Relaxed surfaces of Ag5In2O6 (P-31m)

Miller indices refer to the conventional cell with roughly a = 5.8 Å, c = 6.3 Å. A slab's termination, or an adsorbate's site, needn't be the most stable one. Unless it was free, the lattice is the bulk crystal's, which may come from another functional.

A (11-21) slab with C added as an adsorbate (Ag40CIn16O48), relaxed in r2SCAN with the first 53 atoms held:
105
Lattice="8.55 0 0 -3.3375 16.2862 0 0 0 24.957" pbc="T T F"
O 0.437 0.349 6.735
O 0.739 4.303 6.668
O 6.855 7.511 6.729
O 3.269 12.353 6.738
O 0.953 15.654 6.706
Ag 4.012 15.413 6.84
Ag -0.55 5.85 6.913
Ag 1.941 13.881 6.937
O 5.045 9.948 7.077
Ag 5.47 0.993 7.199
Ag 2.53 5.115 7.249
O 2.851 8.282 7.181
Ag -0.365 8.973 7.234
Ag -0.283 12.265 7.195
Ag 5.167 13.022 7.161
O 2.542 1.822 7.251
In 0.472 2.364 7.336
Ag 5.75 4.203 7.275
In -1.002 15.982 7.339
In 4.897 7.843 7.376
In 2.982 10.368 7.368
O 6.864 2.477 7.646
O 0.871 10.593 7.645
O -1.535 13.891 7.572
O 4.453 5.767 7.711
Ag 6.224 10.732 8.525
Ag 3.634 2.704 8.691
Ag 1.663 7.477 8.901
O 0.447 2.736 9.446
O -0.702 15.836 9.444
O 5.317 7.789 9.481
O 3.031 10.755 9.47
O 1.09 13.231 9.683
Ag 4.332 15.639 9.677
O 7.006 5.16 9.835
Ag 4.538 0.251 9.909
In 6.933 3.002 9.918
Ag 1.614 4.406 9.902
Ag -1.286 8.364 9.902
In 0.973 11.073 9.928
O -1.112 11.619 9.922
Ag 4.248 12.365 9.892
In -0.976 13.776 9.908
In 4.904 5.746 9.95
O 4.843 3.585 10.086
O 5.478 13.971 10.326
O 6.44 0.954 10.354
O 2.798 6.034 10.383
O 0.63 8.979 10.367
Ag 1.536 1.146 10.631
Ag 4.125 9.232 10.738
Ag 2.233 14.074 11.176
Ag -0.358 6.017 11.281
Ag 6.253 10.901 11.71
Ag 3.655 2.692 11.791
O 1.315 11.049 12.041
O 7.317 2.883 12.113
O 4.954 6.155 12.134
O -0.924 14.062 12.096
O 0.414 0.284 12.432
In 0.898 8.993 12.538
Ag 3.209 11.697 12.519
In 5.54 14.421 12.535
In 6.884 0.842 12.563
Ag 0.703 3.541 12.567
In 2.86 6.326 12.57
Ag 6.178 7.786 12.564
O 2.989 8.487 12.565
O 3.421 14.99 12.614
Ag 0.274 15.648 12.62
Ag 6.115 4.501 12.774
O 0.781 6.853 12.798
O 4.756 1.051 12.969
O -1.144 9.415 12.987
O 5.102 12.371 12.983
O 2.615 4.251 13.06
Ag 0.097 12.295 13.352
Ag 1.632 1.055 13.915
Ag 4.194 9.427 13.952
Ag 2.305 14.009 14.28
O -2.717 14.471 14.733
O 6.841 1.241 14.804
In 4.843 1.784 14.933
O 3.337 6.287 14.898
O 0.967 9.627 14.858
Ag -0.494 14.365 15.013
In -1.143 9.845 15.081
In 5.382 12.37 15.101
Ag -0.326 2.782 15.221
In 2.816 4.181 15.17
O 2.823 1.944 15.323
Ag 5.215 7.147 15.272
Ag 2.148 7.962 15.304
Ag 2.173 11.281 15.302
O -1.06 12.009 15.267
Ag -0.037 6.309 15.383
O 5.361 10.273 15.404
Ag 6.47 4.818 15.615
O -1.417 7.821 15.636
O 4.77 3.689 15.735
O 0.843 4.443 15.709
O 3.441 12.856 15.776
Ag 4.451 15.442 15.955
C 3.466 16.157 17.528
O 6.09 0.331 18.276

A (11-21) slab with C added as an adsorbate (Ag40CIn16O48), relaxed in r2SCAN with the first 53 atoms held:
105
Lattice="8.55 0 0 -3.3375 16.2862 0 0 0 24.957" pbc="T T F"
O 0.437 0.349 6.735
O 0.739 4.303 6.668
O 6.855 7.511 6.729
O 3.269 12.353 6.738
O 0.953 15.654 6.706
Ag 4.012 15.413 6.84
Ag -0.55 5.85 6.913
Ag 1.941 13.881 6.937
O 5.045 9.948 7.077
Ag 5.47 0.993 7.199
Ag 2.53 5.115 7.249
O 2.851 8.282 7.181
Ag -0.365 8.973 7.234
Ag -0.283 12.265 7.195
Ag 5.167 13.022 7.161
O 2.542 1.822 7.251
In 0.472 2.364 7.336
Ag 5.75 4.203 7.275
In -1.002 15.982 7.339
In 4.897 7.843 7.376
In 2.982 10.368 7.368
O 6.864 2.477 7.646
O 0.871 10.593 7.645
O -1.535 13.891 7.572
O 4.453 5.767 7.711
Ag 6.224 10.732 8.525
Ag 3.634 2.704 8.691
Ag 1.663 7.477 8.901
O 0.447 2.736 9.446
O -0.702 15.836 9.444
O 5.317 7.789 9.481
O 3.031 10.755 9.47
O 1.09 13.231 9.683
Ag 4.332 15.639 9.677
O 7.006 5.16 9.835
Ag 4.538 0.251 9.909
In 6.933 3.002 9.918
Ag 1.614 4.406 9.902
Ag -1.286 8.364 9.902
In 0.973 11.073 9.928
O -1.112 11.619 9.922
Ag 4.248 12.365 9.892
In -0.976 13.776 9.908
In 4.904 5.746 9.95
O 4.843 3.585 10.086
O 5.478 13.971 10.326
O 6.44 0.954 10.354
O 2.798 6.034 10.383
O 0.63 8.979 10.367
Ag 1.536 1.146 10.631
Ag 4.125 9.232 10.738
Ag 2.233 14.074 11.176
Ag -0.358 6.017 11.281
Ag -2.152 10.765 11.785
Ag 3.6 2.77 11.868
O 7.33 2.856 12.098
O 1.292 11.137 12.064
O -0.927 14.058 12.062
O 4.928 6.103 12.189
O 0.441 0.294 12.494
In 6.876 0.817 12.517
In 2.84 6.354 12.452
In 0.956 9.07 12.541
Ag 3.23 11.716 12.535
In 5.539 14.378 12.517
Ag 0.238 15.695 12.513
Ag 0.674 3.574 12.628
O 3.044 8.46 12.599
O 3.452 14.965 12.592
Ag 6.211 7.672 12.694
Ag 5.982 4.345 12.782
O 0.815 6.895 12.776
O 4.763 1.085 12.93
O 5.175 12.298 12.96
O -1.086 9.254 13.148
O 2.549 4.394 13.227
Ag 0.358 12.685 13.514
Ag 1.675 1.156 13.944
Ag 4.34 9.327 13.968
Ag -0.621 5.78 14.129
O 1.185 9.597 14.702
O -2.604 14.36 14.729
O 6.823 1.409 14.834
In 4.777 1.167 15.031
In 5.635 12.248 15.058
In -0.881 9.845 15.231
Ag 2.456 11.124 15.236
Ag -0.643 14.848 15.195
Ag 4.64 15.928 15.205
In 2.617 4.07 15.297
O -0.848 11.939 15.27
O 2.97 2.053 15.388
Ag -0.545 3.061 15.366
O 5.561 10.132 15.377
O 4.823 4.56 15.538
Ag 2.311 8 15.466
Ag 2.507 14.104 15.65
C 4.626 5.8 15.7
O 3.368 6.148 15.752
O 1.155 15.607 15.841
O 3.75 12.533 15.89
Ag 6.12 7.145 15.973
O 0.791 4.475 16.12
Ag 0.218 6.45 16.561
O -0.793 8.256 16.574

A (11-21) slab with CO added as an adsorbate (Ag40CIn16O49), relaxed in r2SCAN with the first 53 atoms held:
106
Lattice="8.55 0 0 -3.3375 16.2862 0 0 0 24.957" pbc="T T F"
O 0.437 0.349 6.735
O 0.739 4.303 6.668
O 6.855 7.511 6.729
O 3.269 12.353 6.738
O 0.953 15.654 6.706
Ag 4.012 15.413 6.84
Ag -0.55 5.85 6.913
Ag 1.941 13.881 6.937
O 5.045 9.948 7.077
Ag 5.47 0.993 7.199
Ag 2.53 5.115 7.249
O 2.851 8.282 7.181
Ag -0.365 8.973 7.234
Ag -0.283 12.265 7.195
Ag 5.167 13.022 7.161
O 2.542 1.822 7.251
In 0.472 2.364 7.336
Ag 5.75 4.203 7.275
In -1.002 15.982 7.339
In 4.897 7.843 7.376
In 2.982 10.368 7.368
O 6.864 2.477 7.646
O 0.871 10.593 7.645
O -1.535 13.891 7.572
O 4.453 5.767 7.711
Ag 6.224 10.732 8.525
Ag 3.634 2.704 8.691
Ag 1.663 7.477 8.901
O 0.447 2.736 9.446
O -0.702 15.836 9.444
O 5.317 7.789 9.481
O 3.031 10.755 9.47
O 1.09 13.231 9.683
Ag 4.332 15.639 9.677
O 7.006 5.16 9.835
Ag 4.538 0.251 9.909
In 6.933 3.002 9.918
Ag 1.614 4.406 9.902
Ag -1.286 8.364 9.902
In 0.973 11.073 9.928
O -1.112 11.619 9.922
Ag 4.248 12.365 9.892
In -0.976 13.776 9.908
In 4.904 5.746 9.95
O 4.843 3.585 10.086
O 5.478 13.971 10.326
O 6.44 0.954 10.354
O 2.798 6.034 10.383
O 0.63 8.979 10.367
Ag 1.536 1.146 10.631
Ag 4.125 9.232 10.738
Ag 2.233 14.074 11.176
Ag -0.358 6.017 11.281
Ag 6.293 10.863 11.721
Ag 3.692 2.662 11.801
O 7.239 2.915 12.095
O 4.98 6.038 12.119
O 1.242 11.111 12.088
O -0.928 14.046 12.074
O 0.392 0.25 12.408
In 6.847 0.839 12.519
Ag 0.603 3.562 12.522
In 2.879 6.296 12.539
Ag 6.168 7.671 12.541
O 2.975 8.453 12.512
In 0.896 9.014 12.53
Ag 3.158 11.727 12.548
In 5.524 14.365 12.506
Ag 0.259 15.668 12.546
O 3.432 14.956 12.598
O 0.779 6.839 12.796
O 2.526 4.222 12.942
O -1.181 9.303 12.949
O 4.763 1.054 12.958
O 5.1 12.319 12.96
Ag 6.155 4.507 13.35
Ag 0.21 12.608 13.563
Ag 1.611 1.132 13.812
Ag 4.176 9.334 13.925
O -2.568 14.32 14.75
O 6.893 1.308 14.78
O 3.368 6.174 14.813
O 0.976 9.498 14.783
In 4.774 1.447 15.049
In 2.863 4.104 15.039
Ag -0.155 6.139 15.076
In -1.146 9.694 15.059
In 5.514 12.248 15.063
Ag -0.356 2.891 15.182
Ag 5.268 6.946 15.193
Ag 2.224 11.106 15.202
Ag -0.644 14.982 15.2
Ag 4.683 15.883 15.169
O 2.756 2.008 15.258
O 4.945 3.591 15.303
Ag 2.126 7.811 15.269
O -0.994 11.782 15.253
O 5.348 10.153 15.355
Ag 2.418 14.24 15.523
O -1.427 7.702 15.637
O 0.91 4.433 15.681
O 3.551 12.573 15.709
O 1.147 15.802 15.769
Ag 6.278 4.582 16.493
C -1.095 5.458 17.855
O -0.407 5.972 18.587

A (11-21) slab with CO added as an adsorbate (Ag40CIn16O49), relaxed in r2SCAN with the first 53 atoms held:
106
Lattice="8.55 0 0 -3.3375 16.2862 0 0 0 24.957" pbc="T T F"
O 0.437 0.349 6.735
O 0.739 4.303 6.668
O 6.855 7.511 6.729
O 3.269 12.353 6.738
O 0.953 15.654 6.706
Ag 4.012 15.413 6.84
Ag -0.55 5.85 6.913
Ag 1.941 13.881 6.937
O 5.045 9.948 7.077
Ag 5.47 0.993 7.199
Ag 2.53 5.115 7.249
O 2.851 8.282 7.181
Ag -0.365 8.973 7.234
Ag -0.283 12.265 7.195
Ag 5.167 13.022 7.161
O 2.542 1.822 7.251
In 0.472 2.364 7.336
Ag 5.75 4.203 7.275
In -1.002 15.982 7.339
In 4.897 7.843 7.376
In 2.982 10.368 7.368
O 6.864 2.477 7.646
O 0.871 10.593 7.645
O -1.535 13.891 7.572
O 4.453 5.767 7.711
Ag 6.224 10.732 8.525
Ag 3.634 2.704 8.691
Ag 1.663 7.477 8.901
O 0.447 2.736 9.446
O -0.702 15.836 9.444
O 5.317 7.789 9.481
O 3.031 10.755 9.47
O 1.09 13.231 9.683
Ag 4.332 15.639 9.677
O 7.006 5.16 9.835
Ag 4.538 0.251 9.909
In 6.933 3.002 9.918
Ag 1.614 4.406 9.902
Ag -1.286 8.364 9.902
In 0.973 11.073 9.928
O -1.112 11.619 9.922
Ag 4.248 12.365 9.892
In -0.976 13.776 9.908
In 4.904 5.746 9.95
O 4.843 3.585 10.086
O 5.478 13.971 10.326
O 6.44 0.954 10.354
O 2.798 6.034 10.383
O 0.63 8.979 10.367
Ag 1.536 1.146 10.631
Ag 4.125 9.232 10.738
Ag 2.233 14.074 11.176
Ag -0.358 6.017 11.281
Ag 6.305 10.843 11.703
Ag 3.667 2.68 11.832
O 7.316 2.845 12.099
O 4.925 6.084 12.13
O 1.204 11.11 12.108
O -0.926 14.057 12.083
O 0.368 0.205 12.36
In 6.833 0.794 12.543
Ag 6.141 7.694 12.541
In 0.938 9.023 12.51
Ag 3.16 11.67 12.529
In 5.527 14.343 12.489
Ag 0.237 15.728 12.527
Ag 0.653 3.561 12.551
In 2.851 6.34 12.563
O 3.431 14.918 12.628
O 3.044 8.527 12.666
Ag 6.097 4.443 12.806
O 0.797 6.893 12.755
O 4.769 1.079 13.004
O 2.546 4.264 13.01
O -1.157 9.291 12.971
O 5.098 12.294 12.983
Ag 0.601 12.928 13.423
Ag 1.576 1.099 13.736
Ag 4.332 9.458 14.066
O 6.904 1.293 14.784
O -2.526 14.25 14.768
O 3.332 6.185 14.863
O 0.909 9.529 14.875
In 4.749 1.428 15.115
In 2.865 4.083 15.11
In -1.129 9.36 15.051
In 5.25 12.371 15.074
O 2.674 1.959 15.167
Ag 4.677 15.841 15.228
Ag -0.219 2.733 15.294
Ag 5.195 6.939 15.32
Ag 2.119 7.838 15.279
Ag 2.099 11.155 15.299
Ag -0.635 14.984 15.254
O 5.74 10.428 15.461
Ag 2.259 14.21 15.634
O 4.749 3.426 15.747
Ag 6.429 4.572 15.655
Ag -0.05 6.075 15.704
O 0.965 4.329 15.895
O -1.468 7.547 15.918
O 1.099 15.844 15.918
O 3.423 12.56 15.963
O 5.718 12.716 17.692
C 4.782 12.432 18.334
O 3.898 12.155 19.022

A (11-21) slab with H2O added as an adsorbate (Ag40H2In16O49), relaxed in r2SCAN with the first 53 atoms held:
107
Lattice="8.55 0 0 -3.3375 16.2862 0 0 0 24.957" pbc="T T F"
O 0.437 0.349 6.735
O 0.739 4.303 6.668
O 6.855 7.511 6.729
O 3.269 12.353 6.738
O 0.953 15.654 6.706
Ag 4.012 15.413 6.84
Ag -0.55 5.85 6.913
Ag 1.941 13.881 6.937
O 5.045 9.948 7.077
Ag 5.47 0.993 7.199
Ag 2.53 5.115 7.249
O 2.851 8.282 7.181
Ag -0.365 8.973 7.234
Ag -0.283 12.265 7.195
Ag 5.167 13.022 7.161
O 2.542 1.822 7.251
In 0.472 2.364 7.336
Ag 5.75 4.203 7.275
In -1.002 15.982 7.339
In 4.897 7.843 7.376
In 2.982 10.368 7.368
O 6.864 2.477 7.646
O 0.871 10.593 7.645
O -1.535 13.891 7.572
O 4.453 5.767 7.711
Ag 6.224 10.732 8.525
Ag 3.634 2.704 8.691
Ag 1.663 7.477 8.901
O 0.447 2.736 9.446
O -0.702 15.836 9.444
O 5.317 7.789 9.481
O 3.031 10.755 9.47
O 1.09 13.231 9.683
Ag 4.332 15.639 9.677
O 7.006 5.16 9.835
Ag 4.538 0.251 9.909
In 6.933 3.002 9.918
Ag 1.614 4.406 9.902
Ag -1.286 8.364 9.902
In 0.973 11.073 9.928
O -1.112 11.619 9.922
Ag 4.248 12.365 9.892
In -0.976 13.776 9.908
In 4.904 5.746 9.95
O 4.843 3.585 10.086
O 5.478 13.971 10.326
O 6.44 0.954 10.354
O 2.798 6.034 10.383
O 0.63 8.979 10.367
Ag 1.536 1.146 10.631
Ag 4.125 9.232 10.738
Ag 2.233 14.074 11.176
Ag -0.358 6.017 11.281
Ag -2.212 10.816 11.739
Ag 3.674 2.71 11.829
O 7.241 2.906 12.093
O 4.99 6.026 12.116
O 1.248 11.129 12.089
O -0.923 14.06 12.074
O 0.391 0.249 12.411
In 6.845 0.835 12.524
In 2.914 6.304 12.546
O 3.001 8.468 12.524
In 0.914 9.047 12.536
Ag 3.179 11.723 12.546
In 5.525 14.359 12.508
Ag 0.257 15.69 12.543
Ag 0.583 3.582 12.553
Ag 6.184 7.638 12.578
O 3.43 14.952 12.606
O 0.837 6.881 12.709
O 5.131 12.301 12.946
O 4.762 1.077 12.96
O 2.495 4.249 12.994
O -1.17 9.262 13.002
Ag 6.01 4.383 13.322
Ag 0.169 12.595 13.568
Ag 1.593 1.143 13.822
Ag 4.182 9.312 13.972
Ag -0.348 6.02 14.43
O 6.9 1.329 14.794
O 3.395 6.181 14.823
O 0.976 9.478 14.784
O -2.578 14.309 14.754
In 4.762 1.457 15.057
In 2.81 4.135 15.105
In -1.135 9.634 15.125
In 5.528 12.223 15.055
Ag -0.342 2.911 15.236
Ag 2.228 11.079 15.19
Ag -0.656 14.981 15.189
Ag 4.678 15.887 15.172
O 2.732 2.021 15.262
O 4.888 3.583 15.339
Ag 5.281 6.973 15.269
Ag 2.068 7.752 15.29
O -0.991 11.739 15.264
O 5.359 10.129 15.389
Ag 2.419 14.234 15.474
O 3.548 12.561 15.651
O 1.145 15.797 15.73
O 0.871 4.512 15.769
O -1.373 7.647 15.762
Ag 6.309 4.625 16.369
H 0.032 5.305 16.972
H -0.901 6.599 16.968
O -0.76 5.718 17.436

A (11-21) slab with H2O added as an adsorbate (Ag40H2In16O49), relaxed in r2SCAN with the first 53 atoms held:
107
Lattice="8.55 0 0 -3.3375 16.2862 0 0 0 24.957" pbc="T T F"
O 0.437 0.349 6.735
O 0.739 4.303 6.668
O 6.855 7.511 6.729
O 3.269 12.353 6.738
O 0.953 15.654 6.706
Ag 4.012 15.413 6.84
Ag -0.55 5.85 6.913
Ag 1.941 13.881 6.937
O 5.045 9.948 7.077
Ag 5.47 0.993 7.199
Ag 2.53 5.115 7.249
O 2.851 8.282 7.181
Ag -0.365 8.973 7.234
Ag -0.283 12.265 7.195
Ag 5.167 13.022 7.161
O 2.542 1.822 7.251
In 0.472 2.364 7.336
Ag 5.75 4.203 7.275
In -1.002 15.982 7.339
In 4.897 7.843 7.376
In 2.982 10.368 7.368
O 6.864 2.477 7.646
O 0.871 10.593 7.645
O -1.535 13.891 7.572
O 4.453 5.767 7.711
Ag 6.224 10.732 8.525
Ag 3.634 2.704 8.691
Ag 1.663 7.477 8.901
O 0.447 2.736 9.446
O -0.702 15.836 9.444
O 5.317 7.789 9.481
O 3.031 10.755 9.47
O 1.09 13.231 9.683
Ag 4.332 15.639 9.677
O 7.006 5.16 9.835
Ag 4.538 0.251 9.909
In 6.933 3.002 9.918
Ag 1.614 4.406 9.902
Ag -1.286 8.364 9.902
In 0.973 11.073 9.928
O -1.112 11.619 9.922
Ag 4.248 12.365 9.892
In -0.976 13.776 9.908
In 4.904 5.746 9.95
O 4.843 3.585 10.086
O 5.478 13.971 10.326
O 6.44 0.954 10.354
O 2.798 6.034 10.383
O 0.63 8.979 10.367
Ag 1.536 1.146 10.631
Ag 4.125 9.232 10.738
Ag 2.233 14.074 11.176
Ag -0.358 6.017 11.281
Ag 6.301 10.854 11.717
Ag 3.677 2.663 11.819
O 7.318 2.852 12.099
O 4.944 6.118 12.132
O 1.235 11.118 12.095
O -0.925 14.053 12.07
O 0.367 0.218 12.357
In 6.832 0.801 12.544
O 2.987 8.471 12.536
In 0.904 9.018 12.529
In 5.518 14.345 12.513
Ag 0.668 3.56 12.551
In 2.85 6.312 12.551
Ag 6.177 7.721 12.566
Ag 3.155 11.725 12.552
O 3.416 14.931 12.621
Ag 0.262 15.67 12.565
Ag 6.099 4.456 12.779
O 0.787 6.858 12.773
O 4.756 1.063 13.009
O 2.576 4.247 13.029
O -1.154 9.331 12.988
O 5.103 12.296 12.967
Ag 0.216 12.639 13.567
Ag 1.587 1.107 13.735
Ag 4.204 9.361 13.93
O -2.559 14.315 14.725
O 6.904 1.336 14.786
O 1.01 9.501 14.812
O 3.414 6.203 14.888
In 4.763 1.444 15.11
In 2.877 4.115 15.128
In -1.101 9.721 15.088
In 5.535 12.249 15.071
O 2.663 1.96 15.245
Ag 2.244 11.126 15.222
Ag -0.637 14.958 15.223
Ag 4.692 15.889 15.241
Ag -0.262 2.822 15.259
Ag 5.262 7.076 15.3
Ag 2.158 7.827 15.262
O -0.967 11.806 15.279
O 5.386 10.145 15.377
Ag -0.062 6.204 15.545
Ag 2.445 14.253 15.537
Ag 6.404 4.681 15.618
O 4.766 3.451 15.733
O -1.387 7.738 15.728
O 3.579 12.586 15.729
O 0.932 4.432 15.787
O 1.154 15.798 15.803
H 1.896 1.105 16.437
O 1.317 0.442 16.913
H 1.515 0.515 17.851

A (11-21) slab with NH3 added as an adsorbate (Ag40H3In16NO48), relaxed in r2SCAN with the first 53 atoms held:
108
Lattice="8.55 0 0 -3.3375 16.2862 0 0 0 24.957" pbc="T T F"
O 0.437 0.349 6.735
O 0.739 4.303 6.668
O 6.855 7.511 6.729
O 3.269 12.353 6.738
O 0.953 15.654 6.706
Ag 4.012 15.413 6.84
Ag -0.55 5.85 6.913
Ag 1.941 13.881 6.937
O 5.045 9.948 7.077
Ag 5.47 0.993 7.199
Ag 2.53 5.115 7.249
O 2.851 8.282 7.181
Ag -0.365 8.973 7.234
Ag -0.283 12.265 7.195
Ag 5.167 13.022 7.161
O 2.542 1.822 7.251
In 0.472 2.364 7.336
Ag 5.75 4.203 7.275
In -1.002 15.982 7.339
In 4.897 7.843 7.376
In 2.982 10.368 7.368
O 6.864 2.477 7.646
O 0.871 10.593 7.645
O -1.535 13.891 7.572
O 4.453 5.767 7.711
Ag 6.224 10.732 8.525
Ag 3.634 2.704 8.691
Ag 1.663 7.477 8.901
O 0.447 2.736 9.446
O -0.702 15.836 9.444
O 5.317 7.789 9.481
O 3.031 10.755 9.47
O 1.09 13.231 9.683
Ag 4.332 15.639 9.677
O 7.006 5.16 9.835
Ag 4.538 0.251 9.909
In 6.933 3.002 9.918
Ag 1.614 4.406 9.902
Ag -1.286 8.364 9.902
In 0.973 11.073 9.928
O -1.112 11.619 9.922
Ag 4.248 12.365 9.892
In -0.976 13.776 9.908
In 4.904 5.746 9.95
O 4.843 3.585 10.086
O 5.478 13.971 10.326
O 6.44 0.954 10.354
O 2.798 6.034 10.383
O 0.63 8.979 10.367
Ag 1.536 1.146 10.631
Ag 4.125 9.232 10.738
Ag 2.233 14.074 11.176
Ag -0.358 6.017 11.281
Ag 6.328 10.825 11.736
Ag 3.676 2.699 11.822
O 7.238 2.91 12.093
O 4.989 6.026 12.116
O 1.246 11.125 12.088
O -0.924 14.055 12.075
O 0.392 0.25 12.41
In 6.847 0.837 12.521
Ag 0.581 3.581 12.55
In 2.908 6.303 12.544
O 2.997 8.465 12.52
In 0.911 9.039 12.534
Ag 3.174 11.723 12.545
In 5.525 14.361 12.507
Ag 0.256 15.684 12.541
Ag 6.183 7.64 12.573
O 3.431 14.954 12.604
O 0.823 6.871 12.73
O 5.123 12.305 12.947
O 4.762 1.07 12.954
O 2.497 4.243 12.978
O -1.173 9.269 12.989
Ag 6.061 4.425 13.342
Ag 0.183 12.598 13.57
Ag 1.595 1.141 13.822
Ag 4.178 9.315 13.967
Ag -0.3 6.05 14.561
O 6.9 1.333 14.79
O 3.394 6.179 14.818
O 0.976 9.482 14.783
O -2.577 14.315 14.753
In 4.765 1.454 15.046
In 2.816 4.125 15.084
In -1.142 9.646 15.108
In 5.523 12.232 15.054
Ag -0.348 2.922 15.229
Ag 2.228 11.084 15.191
Ag -0.652 14.984 15.192
Ag 4.676 15.89 15.168
O 2.739 2.012 15.265
O 4.898 3.586 15.302
Ag 5.286 6.964 15.254
Ag 2.076 7.759 15.28
O -0.993 11.747 15.262
O 5.35 10.141 15.386
Ag 2.417 14.235 15.487
O 3.548 12.564 15.671
O 1.147 15.801 15.744
O 0.889 4.489 15.775
O -1.394 7.672 15.761
Ag 6.256 4.589 16.441
H 0.006 5.245 17.271
H -0.974 6.599 17.257
N -0.885 5.635 17.614
H -0.942 5.605 18.623

A (11-21) slab with NH3 added as an adsorbate (Ag40H3In16NO48), relaxed in r2SCAN with the first 53 atoms held:
108
Lattice="8.55 0 0 -3.3375 16.2862 0 0 0 24.957" pbc="T T F"
O 0.437 0.349 6.735
O 0.739 4.303 6.668
O 6.855 7.511 6.729
O 3.269 12.353 6.738
O 0.953 15.654 6.706
Ag 4.012 15.413 6.84
Ag -0.55 5.85 6.913
Ag 1.941 13.881 6.937
O 5.045 9.948 7.077
Ag 5.47 0.993 7.199
Ag 2.53 5.115 7.249
O 2.851 8.282 7.181
Ag -0.365 8.973 7.234
Ag -0.283 12.265 7.195
Ag 5.167 13.022 7.161
O 2.542 1.822 7.251
In 0.472 2.364 7.336
Ag 5.75 4.203 7.275
In -1.002 15.982 7.339
In 4.897 7.843 7.376
In 2.982 10.368 7.368
O 6.864 2.477 7.646
O 0.871 10.593 7.645
O -1.535 13.891 7.572
O 4.453 5.767 7.711
Ag 6.224 10.732 8.525
Ag 3.634 2.704 8.691
Ag 1.663 7.477 8.901
O 0.447 2.736 9.446
O -0.702 15.836 9.444
O 5.317 7.789 9.481
O 3.031 10.755 9.47
O 1.09 13.231 9.683
Ag 4.332 15.639 9.677
O 7.006 5.16 9.835
Ag 4.538 0.251 9.909
In 6.933 3.002 9.918
Ag 1.614 4.406 9.902
Ag -1.286 8.364 9.902
In 0.973 11.073 9.928
O -1.112 11.619 9.922
Ag 4.248 12.365 9.892
In -0.976 13.776 9.908
In 4.904 5.746 9.95
O 4.843 3.585 10.086
O 5.478 13.971 10.326
O 6.44 0.954 10.354
O 2.798 6.034 10.383
O 0.63 8.979 10.367
Ag 1.536 1.146 10.631
Ag 4.125 9.232 10.738
Ag 2.233 14.074 11.176
Ag -0.358 6.017 11.281
Ag -2.215 10.826 11.73
Ag 3.687 2.641 11.822
O 7.313 2.851 12.106
O 4.958 6.142 12.13
O 1.253 11.11 12.084
O -0.923 14.054 12.071
O 0.362 0.217 12.357
In 6.826 0.8 12.536
Ag 0.675 3.543 12.541
In 2.855 6.312 12.544
In 0.904 9.02 12.543
Ag 3.172 11.712 12.537
In 5.521 14.341 12.499
Ag 6.201 7.747 12.58
O 2.997 8.473 12.552
O 3.419 14.928 12.621
Ag 0.262 15.674 12.553
Ag 6.1 4.467 12.772
O 0.788 6.856 12.776
O 4.764 1.052 13.016
O 2.583 4.241 12.996
O -1.138 9.352 13.049
O 5.114 12.292 12.952
Ag 0.226 12.588 13.546
Ag 1.58 1.081 13.751
Ag 4.223 9.35 13.957
O -2.581 14.326 14.728
O 6.891 1.313 14.809
O 1.037 9.499 14.811
O 3.379 6.165 14.873
In 5.535 12.246 15.048
In 4.74 1.408 15.129
In 2.883 4.07 15.099
O 2.672 1.947 15.197
Ag 5.245 6.989 15.225
In -1.068 9.72 15.196
Ag 2.274 11.114 15.218
Ag -0.645 14.944 15.201
Ag 4.672 15.878 15.172
Ag -0.244 2.77 15.264
Ag 2.152 7.805 15.252
O -0.97 11.858 15.254
Ag -0.059 6.134 15.431
O 5.4 10.147 15.408
Ag 6.416 4.621 15.617
O -1.409 7.639 15.576
Ag 2.435 14.222 15.562
O 4.766 3.42 15.754
O 0.942 4.386 15.763
O 3.596 12.572 15.759
O 1.138 15.763 15.818
N -0.778 9.866 17.522
H -0.394 10.778 17.74
H -0.204 9.144 17.938
H -1.708 9.802 17.92
